Relaxed structures from a DFT study of Al(CH3)3 adsorbed on Al/Ni-terminated NiAl(110) precovered with 3.7 (Cp) per nm²

They can include metastable forms and reference structures, such as a clean host or a free molecule. Learned potentials proposed many of the starting structures, and made any amorphous part.

A slab (Al57C33H39Ni56), relaxed in rev-vdW-DF2 with the first 56 atoms held:
185
Lattice="14.112 0 0 -4.704 11.6418 0 0 0 27.5" pbc="T T F"
Ni 0 0 6
Ni 7.056 0 6
Al 4.704 0.832 6
Al 11.76 0.832 6
Ni 2.352 1.663 6
Ni 9.408 1.663 6
Al 0 2.495 6
Al 7.056 2.495 6
Ni 4.704 3.326 6
Ni 11.76 3.326 6
Al 2.352 4.158 6
Al 9.408 4.158 6
Ni 0 4.989 6
Ni 7.056 4.989 6
Al -2.352 5.821 6
Al 4.704 5.821 6
Ni 2.352 6.652 6
Ni 9.408 6.652 6
Al 0 7.484 6
Al 7.056 7.484 6
Ni -2.352 8.316 6
Ni 4.704 8.316 6
Al 2.352 9.147 6
Al 9.408 9.147 6
Ni 0 9.979 6
Ni 7.056 9.979 6
Al -2.352 10.81 6
Al 4.704 10.81 6
Ni 3.528 0 8.037
Ni 10.584 0 8.037
Al 1.176 0.832 8.037
Al 8.232 0.832 8.037
Ni 5.88 1.663 8.037
Ni 12.936 1.663 8.037
Al 3.528 2.495 8.037
Al 10.584 2.495 8.037
Ni 1.176 3.326 8.037
Ni 8.232 3.326 8.037
Al -1.176 4.158 8.037
Al 5.88 4.158 8.037
Ni 3.528 4.989 8.037
Ni 10.584 4.989 8.037
Al 1.176 5.821 8.037
Al 8.232 5.821 8.037
Ni -1.176 6.652 8.037
Ni 5.88 6.652 8.037
Al 3.528 7.484 8.037
Al 10.584 7.484 8.037
Ni 1.176 8.316 8.037
Ni 8.232 8.316 8.037
Al -1.176 9.147 8.037
Al 5.88 9.147 8.037
Ni -3.528 9.979 8.037
Ni 3.528 9.979 8.037
Al 1.176 10.81 8.037
Al 8.232 10.81 8.037
Al 7.07 2.462 10.041
Ni 11.774 3.294 9.991
Al 9.439 4.137 10.017
Al 11.766 5.776 10.011
Al 0.031 7.446 10.047
Al 7.061 7.455 10.043
Al -2.351 10.758 10.028
Al 4.753 10.799 10.048
Al 4.747 0.808 10.053
Al 11.76 0.8 10.059
Ni 2.365 1.625 10.069
Ni 9.426 1.633 10.062
Al 0.027 2.476 10.051
Ni 4.726 3.292 10.117
Al 2.356 4.101 10.053
Ni 0.03 4.949 10.089
Ni 7.097 4.972 10.099
Al 4.765 5.809 10.061
Ni 2.389 6.618 10.07
Ni 9.417 6.642 10.08
Ni -2.343 8.268 10.092
Ni 4.719 8.294 10.085
Al 2.354 9.092 10.051
Al 9.456 9.138 10.056
Ni 0.027 9.938 10.114
Ni 7.086 9.97 10.084
Ni -4.687 11.627 10.076
Ni 2.372 11.606 10.065
Ni 12.96 1.632 11.915
Ni 8.298 3.285 11.903
Ni 3.571 4.941 11.879
Ni 10.614 4.942 11.942
Ni -1.18 6.552 11.895
Ni 8.259 8.291 11.9
Ni 3.567 9.933 11.88
Ni -1.171 11.569 11.874
Ni 5.937 1.659 12.023
Ni 1.175 8.238 12.031
Ni -3.442 9.937 12.047
Al 10.622 2.495 12.13
Ni 1.166 3.271 12.056
Al -1.215 4.101 12.143
Ni 5.992 6.637 12.069
Ni 5.924 11.582 12.085
Al 1.22 0.79 12.199
Al 8.258 0.772 12.151
Al 3.542 2.417 12.199
Al 5.931 4.135 12.195
Al 8.312 5.735 12.236
Al 1.237 5.758 12.177
Al 3.581 7.416 12.218
Al 10.621 7.382 12.23
Al -1.159 9.048 12.175
Al 5.92 9.12 12.166
Al 1.229 10.747 12.195
Al 8.31 10.771 12.178
H 5.819 1.907 13.828
H 1.03 3.488 13.922
H 0.854 8.318 13.869
C 6.384 0.946 13.988
C 1.594 7.486 14
C 1.672 2.58 14.06
H 6.104 7.055 14.082
H -3.211 10.33 14.066
C 6.565 6.057 14.171
C -2.834 9.303 14.181
H 9.869 0.145 14.311
C 6.028 11.13 14.282
H -0.114 11.341 14.309
H 12.36 0.988 14.424
C 10.446 8.149 14.414
H 9.364 8.218 14.363
C 0.972 11.392 14.392
C 3.046 2.684 14.499
H 3.598 3.616 14.467
H 4.727 4.901 14.546
C 5.811 4.885 14.527
H 0.191 5.811 14.524
C 2.922 7.757 14.504
H 3.338 8.763 14.477
C 7.374 11.579 14.462
C 1.155 1.373 14.646
C 7.914 5.819 14.612
C 1.205 6.211 14.555
C 7.652 0.917 14.659
H 0.104 1.109 14.662
H 8.359 1.748 14.678
H 8.702 6.559 14.674
C -1.547 8.995 14.728
C 5.989 9.751 14.673
H 5.087 9.171 14.845
H -0.741 9.705 14.879
C 8.146 10.497 14.937
C -2.894 7.187 15.116
C 7.283 9.382 15.104
C 6.67 4.001 15.22
C 7.954 4.559 15.248
H 9.195 10.525 15.216
C -1.613 7.711 15.312
C 1.78 10.708 15.334
C 3.306 1.608 15.382
C 2.237 5.777 15.418
H 10.877 6.202 15.431
C 3.273 6.72 15.399
H 7.582 8.376 15.396
C 2.161 0.808 15.463
C 2.982 11.41 15.482
H 6.383 3.051 15.663
H 8.842 4.106 15.687
H 4.235 1.443 15.924
H -0.804 7.227 15.852
H 1.512 9.796 15.865
H 2.212 4.872 16.022
H 4.183 6.68 15.995
H 3.799 11.127 16.144
H -2.649 11.555 16.075
H 10.444 0.383 17.044
H 6.091 7.479 17.418
H 9.395 8.529 17.425
H 12.094 0.819 17.533
H 4.796 8.703 17.49
Al 7.142 9.866 17.569
C 11.27 0.112 17.722
H 9.723 10.248 17.738
C 5.796 8.441 17.874
C 9.032 9.419 17.966
H 10.907 0.308 18.747
H 5.679 8.249 18.954
H 9.152 9.197 19.041

A slab (Al57C33H39Ni56), relaxed in rev-vdW-DF2 with the first 56 atoms held:
185
Lattice="14.112 0 0 -4.704 11.6418 0 0 0 27.5" pbc="T T F"
Ni 0 0 6
Ni 7.056 0 6
Al 4.704 0.832 6
Al 11.76 0.832 6
Ni 2.352 1.663 6
Ni 9.408 1.663 6
Al 0 2.495 6
Al 7.056 2.495 6
Ni 4.704 3.326 6
Ni 11.76 3.326 6
Al 2.352 4.158 6
Al 9.408 4.158 6
Ni 0 4.989 6
Ni 7.056 4.989 6
Al -2.352 5.821 6
Al 4.704 5.821 6
Ni 2.352 6.652 6
Ni 9.408 6.652 6
Al 0 7.484 6
Al 7.056 7.484 6
Ni -2.352 8.316 6
Ni 4.704 8.316 6
Al 2.352 9.147 6
Al 9.408 9.147 6
Ni 0 9.979 6
Ni 7.056 9.979 6
Al -2.352 10.81 6
Al 4.704 10.81 6
Ni 3.528 0 8.037
Ni 10.584 0 8.037
Al 1.176 0.832 8.037
Al 8.232 0.832 8.037
Ni 5.88 1.663 8.037
Ni 12.936 1.663 8.037
Al 3.528 2.495 8.037
Al 10.584 2.495 8.037
Ni 1.176 3.326 8.037
Ni 8.232 3.326 8.037
Al -1.176 4.158 8.037
Al 5.88 4.158 8.037
Ni 3.528 4.989 8.037
Ni 10.584 4.989 8.037
Al 1.176 5.821 8.037
Al 8.232 5.821 8.037
Ni -1.176 6.652 8.037
Ni 5.88 6.652 8.037
Al 3.528 7.484 8.037
Al 10.584 7.484 8.037
Ni 1.176 8.316 8.037
Ni 8.232 8.316 8.037
Al -1.176 9.147 8.037
Al 5.88 9.147 8.037
Ni -3.528 9.979 8.037
Ni 3.528 9.979 8.037
Al 1.176 10.81 8.037
Al 8.232 10.81 8.037
Al 0.024 2.475 10.039
Al 7.07 2.458 10.046
Ni 11.778 3.299 9.985
Al 9.441 4.136 10.006
Al 4.76 5.809 10.048
Al 11.77 5.784 10.014
Al 0.029 7.451 10.046
Al -2.357 10.765 10.048
Al 4.751 10.791 10.038
Al 4.745 0.812 10.05
Al 11.764 0.799 10.054
Ni 2.363 1.628 10.073
Ni 9.426 1.624 10.083
Ni 4.728 3.294 10.122
Al 2.353 4.099 10.065
Ni 0.026 4.951 10.078
Ni 7.095 4.971 10.094
Ni 2.38 6.616 10.067
Ni 9.406 6.641 10.073
Al 7.058 7.453 10.054
Ni -2.338 8.282 10.104
Ni 4.725 8.293 10.108
Al 2.348 9.086 10.059
Al 9.453 9.145 10.053
Ni 0.024 9.949 10.096
Ni 7.089 9.963 10.072
Ni -4.693 11.624 10.07
Ni 2.365 11.599 10.067
Ni 12.964 1.636 11.91
Ni 8.317 3.297 11.89
Ni 10.603 4.938 11.93
Ni 3.59 4.959 11.879
Ni -1.177 6.58 11.912
Ni 8.271 8.296 11.896
Ni 3.574 9.933 11.873
Ni -1.158 11.595 11.888
Ni 5.925 1.648 12.027
Ni 1.155 8.219 12.046
Ni 5.896 11.609 12.044
Al 10.641 2.499 12.133
Ni 1.12 3.251 12.052
Al -1.224 4.118 12.135
Ni 5.946 6.617 12.064
Ni -3.465 9.91 12.087
Al 1.218 0.778 12.183
Al 8.246 0.771 12.161
Al 3.546 2.437 12.201
Al 5.955 4.131 12.2
Al 1.236 5.749 12.164
Al 8.306 5.747 12.238
Al 3.568 7.424 12.216
Al 10.61 7.38 12.168
Al -1.149 9.102 12.162
Al 5.96 9.123 12.208
Al 1.226 10.746 12.207
Al 8.279 10.793 12.205
H 5.911 1.937 13.848
H 10.163 0.077 13.928
H 0.826 8.248 13.914
C 6.483 0.978 13.982
H 0.817 3.377 13.96
H 5.856 6.855 14.002
C 1.607 7.456 14.041
C 1.593 2.591 14.103
C 6.486 5.95 14.136
C 6.267 10.97 14.08
H 3.317 3.946 14.289
C -2.903 9.509 14.317
C 2.972 2.92 14.388
C 10.309 8.393 14.357
H 9.23 8.523 14.357
H 3.269 8.862 14.411
H -3.207 10.549 14.394
H 12.622 0.737 14.529
C 7.813 0.971 14.544
H 8.49 1.827 14.526
C 7.866 5.999 14.538
C 2.943 7.825 14.465
H 0.035 11.335 14.46
C 1.12 11.432 14.482
C 5.972 4.69 14.598
H 0.378 5.654 14.65
H 8.451 6.91 14.562
H 5.016 9.18 14.613
C 5.994 9.651 14.605
C 7.547 11.358 14.606
H 4.914 4.468 14.672
C 1.331 6.183 14.661
C 11.049 7.236 14.707
C -1.607 9.018 14.661
C 1.326 1.352 14.767
H 10.661 6.228 14.839
H 0.351 0.883 14.857
C -1.721 7.629 14.925
H -0.742 9.63 14.906
H -0.89 6.957 15.111
C 3.484 1.929 15.263
C 7.002 4.033 15.314
C 8.156 4.816 15.263
C 3.403 6.843 15.374
C 2.007 10.782 15.373
C 3.214 11.491 15.4
C 2.486 0.971 15.476
C 2.425 5.848 15.485
C 7.064 9.292 15.451
C 8.006 10.335 15.459
H 4.481 1.913 15.697
H 9.12 4.564 15.705
H 6.905 3.079 15.826
H 4.351 6.865 15.911
H 7.135 8.37 16.027
H 1.779 9.894 15.96
H 8.924 10.349 16.044
H 4.086 11.236 16
H 2.583 0.088 16.107
H 2.477 4.972 16.129
H -1.338 5.121 16.901
H 0.702 7.941 17.071
H 11.051 5.303 17.302
Al -1.876 7.634 17.403
H -3.35 9.787 17.405
C -2.049 5.663 17.549
H 9.718 8.343 17.452
H -0.051 9.498 17.514
C -0.076 8.411 17.697
C -3.444 8.767 17.814
H -1.839 5.33 18.58
H 0.238 8.261 18.745
H -3.544 8.883 18.908

A slab (Al57C33H39Ni56), relaxed in rev-vdW-DF2 with the first 56 atoms held:
185
Lattice="14.112 0 0 -4.704 11.6418 0 0 0 27.5" pbc="T T F"
Ni 0 0 6
Ni 7.056 0 6
Al 4.704 0.832 6
Al 11.76 0.832 6
Ni 2.352 1.663 6
Ni 9.408 1.663 6
Al 0 2.495 6
Al 7.056 2.495 6
Ni 4.704 3.326 6
Ni 11.76 3.326 6
Al 2.352 4.158 6
Al 9.408 4.158 6
Ni 0 4.989 6
Ni 7.056 4.989 6
Al -2.352 5.821 6
Al 4.704 5.821 6
Ni 2.352 6.652 6
Ni 9.408 6.652 6
Al 0 7.484 6
Al 7.056 7.484 6
Ni -2.352 8.316 6
Ni 4.704 8.316 6
Al 2.352 9.147 6
Al 9.408 9.147 6
Ni 0 9.979 6
Ni 7.056 9.979 6
Al -2.352 10.81 6
Al 4.704 10.81 6
Ni 3.528 0 8.037
Ni 10.584 0 8.037
Al 1.176 0.832 8.037
Al 8.232 0.832 8.037
Ni 5.88 1.663 8.037
Ni 12.936 1.663 8.037
Al 3.528 2.495 8.037
Al 10.584 2.495 8.037
Ni 1.176 3.326 8.037
Ni 8.232 3.326 8.037
Al -1.176 4.158 8.037
Al 5.88 4.158 8.037
Ni 3.528 4.989 8.037
Ni 10.584 4.989 8.037
Al 1.176 5.821 8.037
Al 8.232 5.821 8.037
Ni -1.176 6.652 8.037
Ni 5.88 6.652 8.037
Al 3.528 7.484 8.037
Al 10.584 7.484 8.037
Ni 1.176 8.316 8.037
Ni 8.232 8.316 8.037
Al -1.176 9.147 8.037
Al 5.88 9.147 8.037
Ni -3.528 9.979 8.037
Ni 3.528 9.979 8.037
Al 1.176 10.81 8.037
Al 8.232 10.81 8.037
Al 4.687 0.822 10.011
Al 11.768 0.825 10.037
Al 7.062 2.531 10.038
Ni 4.666 3.323 10.028
Al 2.361 4.182 9.999
Al -2.332 5.829 10.032
Ni -2.32 8.322 10.026
Al 9.421 9.141 9.99
Al -2.351 10.817 10.012
Al 4.696 10.805 9.987
Ni 7.057 0.015 10.056
Ni 2.367 1.688 10.09
Ni 9.393 1.662 10.069
Al -0.002 2.474 10.064
Ni 11.776 3.308 10.126
Al 9.397 4.144 10.057
Ni -0.031 4.962 10.113
Al 4.725 5.824 10.079
Ni 9.392 6.63 10.069
Ni 2.392 6.681 10.055
Al 0.007 7.466 10.107
Al 7.036 7.48 10.077
Ni 4.705 8.318 10.091
Al 2.329 9.143 10.071
Ni 0 9.946 10.144
Ni 7.045 9.971 10.083
Ni 9.404 11.635 10.075
Ni 7.095 5.031 10.21
Ni 5.824 1.672 11.865
Ni 1.25 3.35 11.89
Ni 10.61 5.004 11.892
Ni 8.301 8.351 11.891
Ni -3.521 9.976 11.89
Ni 3.573 10.026 11.898
Ni -1.19 11.623 11.918
Ni 5.822 11.606 11.873
Ni 12.903 1.63 11.992
Ni 8.181 3.387 12.021
Ni 3.487 4.94 12.007
Al 1.259 5.828 12.032
Al 5.79 4.141 12.124
Ni -1.209 6.559 12.065
Ni 5.893 6.65 12.067
Al 10.613 7.525 12.056
Ni 1.162 8.339 12.108
Al 1.178 0.795 12.197
Al 8.216 0.827 12.199
Al 10.536 2.453 12.172
Al 3.545 7.507 12.203
Al -1.234 9.144 12.207
Al 8.264 10.774 12.212
Al 1.181 10.876 12.15
Al -1.181 4.107 12.296
Al 5.875 9.18 12.25
Al 3.533 2.464 12.433
Al 8.286 5.908 12.49
H 12.625 1.86 13.798
H 8.099 3.595 13.781
C 8.656 2.615 13.918
H -0.336 6.533 13.937
H 6.018 6.476 13.898
C 13.3 0.979 13.968
C 5.477 7.462 14.01
H 0.42 4.038 14.224
H 9.914 5.519 14.206
H 3.127 1.17 14.337
C 0.87 8.655 14.266
H 6.89 1.376 14.434
C 10 2.581 14.445
C -0.61 4.348 14.431
Al 3.557 4.306 14.446
C -0.988 5.76 14.367
H 7.294 8.694 14.412
C 1.532 9.93 14.355
H 2.612 10.067 14.383
H 7.019 11.104 14.411
C 0.498 1.14 14.54
C 7.969 1.484 14.483
H 1.049 2.076 14.526
H 10.664 3.446 14.482
H 1.359 7.719 14.536
H 9.657 8.181 14.54
C 6.211 8.615 14.49
C -0.533 8.918 14.508
C 8.072 11.378 14.475
C 3.554 2.137 14.637
C 8.976 5.995 14.566
C 4.18 7.529 14.64
C 0.558 10.923 14.602
H 3.435 6.736 14.65
H -1.29 8.173 14.722
C -0.709 10.295 14.695
H 5.449 0.329 14.784
H 6.138 3.824 14.901
H -1.662 10.779 14.884
H 4.584 1.965 14.964
C 9.195 7.362 15.094
C 10.084 1.483 15.339
C 0.722 0.056 15.421
C 8.854 0.823 15.364
C 5.308 4.355 15.395
C -1.959 5.984 15.357
C 5.405 9.287 15.433
C 9.025 10.844 15.374
H 2.966 2.416 15.534
C -1.335 3.795 15.533
H 1.505 5.779 15.47
C 4.175 8.625 15.525
H -2.496 6.907 15.56
H 8.154 4.212 15.731
C 8.381 5.272 15.701
H 5.67 5.351 15.677
C 2.226 5.007 15.778
H 10.961 1.221 15.928
H 12.883 2.78 15.909
H 8.907 9.928 15.942
H 5.711 10.153 16.016
H 3.897 11.595 15.967
C 11.951 4.782 16.07
H -3.11 11.57 16.06
H 1.624 4.202 16.233
H 3.355 8.885 16.192
H 5.116 3.809 16.34
C 8.721 7.424 16.38
H 2.842 5.439 16.588
C 8.212 6.132 16.752
H 11.247 4.655 16.891
H 8.714 8.296 17.034
H 7.775 5.88 17.719

A slab (Al57C33H39Ni56), relaxed in rev-vdW-DF2 with the first 56 atoms held:
185
Lattice="14.112 0 0 -4.704 11.6418 0 0 0 27.5" pbc="T T F"
Ni 0 0 6
Ni 7.056 0 6
Al 4.704 0.832 6
Al 11.76 0.832 6
Ni 2.352 1.663 6
Ni 9.408 1.663 6
Al 0 2.495 6
Al 7.056 2.495 6
Ni 4.704 3.326 6
Ni 11.76 3.326 6
Al 2.352 4.158 6
Al 9.408 4.158 6
Ni 0 4.989 6
Ni 7.056 4.989 6
Al -2.352 5.821 6
Al 4.704 5.821 6
Ni 2.352 6.652 6
Ni 9.408 6.652 6
Al 0 7.484 6
Al 7.056 7.484 6
Ni -2.352 8.316 6
Ni 4.704 8.316 6
Al 2.352 9.147 6
Al 9.408 9.147 6
Ni 0 9.979 6
Ni 7.056 9.979 6
Al -2.352 10.81 6
Al 4.704 10.81 6
Ni 3.528 0 8.037
Ni 10.584 0 8.037
Al 1.176 0.832 8.037
Al 8.232 0.832 8.037
Ni 5.88 1.663 8.037
Ni 12.936 1.663 8.037
Al 3.528 2.495 8.037
Al 10.584 2.495 8.037
Ni 1.176 3.326 8.037
Ni 8.232 3.326 8.037
Al -1.176 4.158 8.037
Al 5.88 4.158 8.037
Ni 3.528 4.989 8.037
Ni 10.584 4.989 8.037
Al 1.176 5.821 8.037
Al 8.232 5.821 8.037
Ni -1.176 6.652 8.037
Ni 5.88 6.652 8.037
Al 3.528 7.484 8.037
Al 10.584 7.484 8.037
Ni 1.176 8.316 8.037
Ni 8.232 8.316 8.037
Al -1.176 9.147 8.037
Al 5.88 9.147 8.037
Ni -3.528 9.979 8.037
Ni 3.528 9.979 8.037
Al 1.176 10.81 8.037
Al 8.232 10.81 8.037
Al 7.075 2.463 10.036
Ni 11.776 3.296 9.987
Al 9.443 4.141 10.012
Al 11.765 5.78 10.011
Al 0.027 7.449 10.046
Al -2.351 10.765 10.037
Al 4.751 10.791 10.032
Al 4.747 0.807 10.051
Al 11.762 0.797 10.056
Ni 2.364 1.633 10.099
Ni 9.428 1.633 10.069
Al 0.028 2.48 10.052
Ni 4.73 3.3 10.11
Al 2.355 4.108 10.057
Ni 0.028 4.949 10.08
Ni 7.093 4.972 10.099
Al 4.757 5.805 10.06
Ni 2.383 6.618 10.074
Ni 9.411 6.643 10.084
Al 7.055 7.448 10.05
Ni -2.344 8.273 10.092
Ni 4.717 8.283 10.09
Al 2.349 9.09 10.051
Al 9.454 9.139 10.057
Ni 0.022 9.939 10.108
Ni 7.09 9.964 10.071
Ni -4.693 11.622 10.084
Ni 2.372 11.605 10.065
Ni 12.952 1.635 11.908
Ni 8.311 3.295 11.891
Ni 10.613 4.941 11.943
Ni 3.569 4.953 11.895
Ni -1.187 6.564 11.901
Ni 8.264 8.274 11.896
Ni 3.585 9.929 11.868
Ni -1.172 11.597 11.897
Ni 5.956 1.654 12.011
Ni 1.153 8.255 12.034
Ni 5.892 11.588 12.04
Al 10.635 2.496 12.136
Ni 1.181 3.244 12.085
Al -1.209 4.112 12.124
Ni 5.953 6.616 12.077
Ni -3.456 9.938 12.055
Al 1.188 0.784 12.177
Al 8.265 0.765 12.156
Al 3.58 2.432 12.166
Al 5.94 4.133 12.202
Al 8.306 5.736 12.248
Al 1.211 5.772 12.162
Al 3.562 7.42 12.225
Al 10.616 7.381 12.225
Al -1.171 9.069 12.177
Al 5.949 9.107 12.169
Al 1.231 10.758 12.185
Al 8.282 10.765 12.214
H 6.03 1.955 13.808
H 0.894 8.399 13.842
H 10.209 0.058 13.933
C 6.548 0.972 13.97
H 5.87 6.877 14.043
C 1.619 7.547 13.988
H -3.298 10.385 14.102
C 6.305 10.954 14.131
H 2.938 4.228 14.248
C 6.443 5.936 14.165
C -2.899 9.364 14.181
C 1.26 2.761 14.257
C 2.634 3.187 14.301
H 12.683 0.725 14.422
H 0.413 3.43 14.401
C 10.382 8.209 14.407
H 9.299 8.284 14.356
H 3.369 8.835 14.393
H 0.053 11.375 14.394
C 1.136 11.445 14.447
C 2.961 7.827 14.462
C 7.64 11.335 14.501
C 7.857 0.928 14.57
H 8.56 1.764 14.572
C 5.847 4.701 14.601
H 0.201 5.916 14.6
C 7.822 5.888 14.57
C 1.206 6.334 14.646
H 8.482 6.746 14.6
C 1.252 1.385 14.691
C 3.426 2.095 14.74
H 4.774 4.542 14.653
C -1.608 9.048 14.724
C 6.059 9.668 14.699
H 5.095 9.172 14.751
H -0.786 9.744 14.864
H 0.366 0.819 14.955
C 2.566 1.005 14.997
H 4.485 2.133 14.975
C 11.152 7.238 15.094
C 6.833 3.966 15.305
C 8.037 4.675 15.265
C -1.676 7.761 15.294
C 8.168 10.321 15.333
H 2.862 0.042 15.405
H 10.809 6.25 15.397
C 3.293 6.856 15.437
C 1.982 10.764 15.355
C 3.206 11.441 15.419
C 2.226 5.956 15.546
C 7.203 9.298 15.455
H 8.985 4.349 15.693
H 6.68 3.012 15.804
H -0.867 7.271 15.828
H 9.151 10.314 15.799
H 1.722 9.871 15.921
H 4.208 6.832 16.026
H 7.346 8.338 15.951
H 4.047 11.168 16.051
H 2.18 5.111 16.231
H 10.554 0.851 16.47
C 11.072 0.639 17.419
H 11.995 1.243 17.423
H 4.375 9.269 17.385
Al 6.756 10.36 17.733
H 5.533 8.073 18.008
C 5.231 9.133 18.065
H 10.425 1.029 18.224
H 8.847 8.88 18.243
H 9.28 10.599 18.377
C 8.479 9.867 18.573
H 4.846 9.291 19.088
H 8.369 9.804 19.669

A slab (Al57C33H39Ni56), relaxed in rev-vdW-DF2 with the first 56 atoms held:
185
Lattice="14.112 0 0 -4.704 11.6418 0 0 0 25" pbc="T T F"
Ni 0 0 6
Ni 7.056 0 6
Al 4.704 0.832 6
Al 11.76 0.832 6
Ni 2.352 1.663 6
Ni 9.408 1.663 6
Al 0 2.495 6
Al 7.056 2.495 6
Ni 4.704 3.326 6
Ni 11.76 3.326 6
Al 2.352 4.158 6
Al 9.408 4.158 6
Ni 0 4.989 6
Ni 7.056 4.989 6
Al -2.352 5.821 6
Al 4.704 5.821 6
Ni 2.352 6.652 6
Ni 9.408 6.652 6
Al 0 7.484 6
Al 7.056 7.484 6
Ni -2.352 8.316 6
Ni 4.704 8.316 6
Al 2.352 9.147 6
Al 9.408 9.147 6
Ni 0 9.979 6
Ni 7.056 9.979 6
Al -2.352 10.81 6
Al 4.704 10.81 6
Ni 3.528 0 8.037
Ni 10.584 0 8.037
Al 1.176 0.832 8.037
Al 8.232 0.832 8.037
Ni 5.88 1.663 8.037
Ni 12.936 1.663 8.037
Al 3.528 2.495 8.037
Al 10.584 2.495 8.037
Ni 1.176 3.326 8.037
Ni 8.232 3.326 8.037
Al -1.176 4.158 8.037
Al 5.88 4.158 8.037
Ni 3.528 4.989 8.037
Ni 10.584 4.989 8.037
Al 1.176 5.821 8.037
Al 8.232 5.821 8.037
Ni -1.176 6.652 8.037
Ni 5.88 6.652 8.037
Al 3.528 7.484 8.037
Al 10.584 7.484 8.037
Ni 1.176 8.316 8.037
Ni 8.232 8.316 8.037
Al -1.176 9.147 8.037
Al 5.88 9.147 8.037
Ni -3.528 9.979 8.037
Ni 3.528 9.979 8.037
Al 1.176 10.81 8.037
Al 8.232 10.81 8.037
Al 4.745 0.819 10.029
Al 7.071 2.463 10.045
Ni 11.774 3.319 10.006
Al 9.428 4.138 10
Al 11.76 5.793 10.009
Al 0.024 7.448 10.038
Al 7.053 7.462 10.028
Al 9.443 9.148 10.036
Al -2.357 10.773 10.018
Al 4.749 10.801 10.033
Al 11.777 0.82 10.092
Ni 2.361 1.638 10.066
Ni 9.432 1.628 10.087
Al 0.011 2.478 10.075
Ni 4.729 3.31 10.114
Al 2.347 4.112 10.05
Ni 0.012 4.946 10.115
Ni 7.086 4.978 10.091
Al 4.756 5.817 10.056
Ni 2.373 6.622 10.074
Ni 9.405 6.648 10.058
Ni -2.351 8.283 10.051
Ni 4.715 8.299 10.099
Al 2.344 9.09 10.053
Ni 0.02 9.938 10.1
Ni 7.085 9.977 10.07
Ni 2.365 11.608 10.067
Ni 9.41 11.632 10.154
Ni -1.138 11.58 11.843
Ni 8.306 3.314 11.892
Ni 3.557 4.967 11.877
Ni 10.578 4.96 11.908
Ni -1.199 6.583 11.884
Ni 8.262 8.278 11.867
Ni 3.563 9.941 11.864
Ni 5.902 1.656 12.004
Ni 12.944 1.711 12.028
Ni 5.987 6.657 12.045
Ni 1.136 8.23 12.032
Ni -3.496 9.962 12.006
Ni 5.869 11.607 12.049
Al 10.622 2.5 12.147
Ni 1.179 3.299 12.067
Al 1.243 0.808 12.164
Al 8.24 0.783 12.176
Al 3.545 2.451 12.166
Al -1.221 4.132 12.221
Al 5.931 4.144 12.198
Al 1.217 5.773 12.205
Al 8.298 5.755 12.233
Al 3.572 7.432 12.213
Al 10.601 7.418 12.221
Al -1.203 9.055 12.151
Al 5.941 9.135 12.168
Al 1.221 10.745 12.189
Al 8.247 10.773 12.229
H 5.789 1.884 13.8
H -3.42 10.35 13.836
H 10.363 0.074 13.88
C 6.402 0.944 13.928
H 1.078 3.312 13.917
H 0.764 8.297 13.917
C 1.834 2.478 13.962
H 6.128 7.05 14.003
C 1.538 7.505 14.048
C -2.971 9.331 13.964
C 6.36 10.843 14.006
C 6.589 6.049 14.111
H -1.545 5.665 14.288
C 1.47 1.161 14.442
C 2.892 7.835 14.435
H 9.236 8.292 14.397
H 3.235 8.866 14.385
H -0.01 11.301 14.422
C 1.073 11.38 14.419
H 12.864 0.407 14.47
H 0.447 0.802 14.477
C 7.717 0.981 14.501
H 8.342 1.869 14.496
C 3.148 2.733 14.501
H 3.592 3.719 14.492
H 4.741 4.915 14.461
C 5.824 4.876 14.459
C 10.318 8.274 14.509
C 7.706 11.061 14.501
H 10.998 4.964 14.598
C 7.907 5.843 14.642
C -1.674 9.173 14.586
H 4.893 9.261 14.604
C 5.915 9.618 14.619
H -0.872 9.899 14.554
H 0.253 5.782 14.719
C 1.236 6.241 14.666
H 8.696 6.584 14.691
C 12.072 4.847 14.827
Al 12.413 2.872 14.858
H 9.824 2.53 15.041
C 6.652 4.03 15.239
C 2.486 0.708 15.313
C 7.92 4.612 15.331
C 3.35 6.832 15.324
C 1.967 10.768 15.337
C 3.499 1.668 15.359
C 2.349 5.86 15.449
C 3.149 11.513 15.372
C -3.049 7.583 15.477
C -1.748 8.113 15.505
C 6.92 9.165 15.502
C 7.997 10.056 15.451
C 10.701 2.203 15.608
H 6.355 3.085 15.69
H 10.625 1.127 15.811
H 4.315 6.821 15.828
H 8.778 4.193 15.852
H -1.882 5.033 15.911
H 1.758 9.876 15.925
H -2.247 11.423 15.882
H 4.404 1.608 15.961
H 8.907 9.993 16.045
H 4.024 11.297 15.981
H 2.398 4.967 16.071
H 10.696 6.772 16.1
H -0.931 7.767 16.137
H 6.858 8.275 16.128
H 0.633 2.993 16.228
C -0.363 2.535 16.304
H -0.227 1.484 16.598
H 10.654 2.721 16.586
H -0.886 3.029 17.147
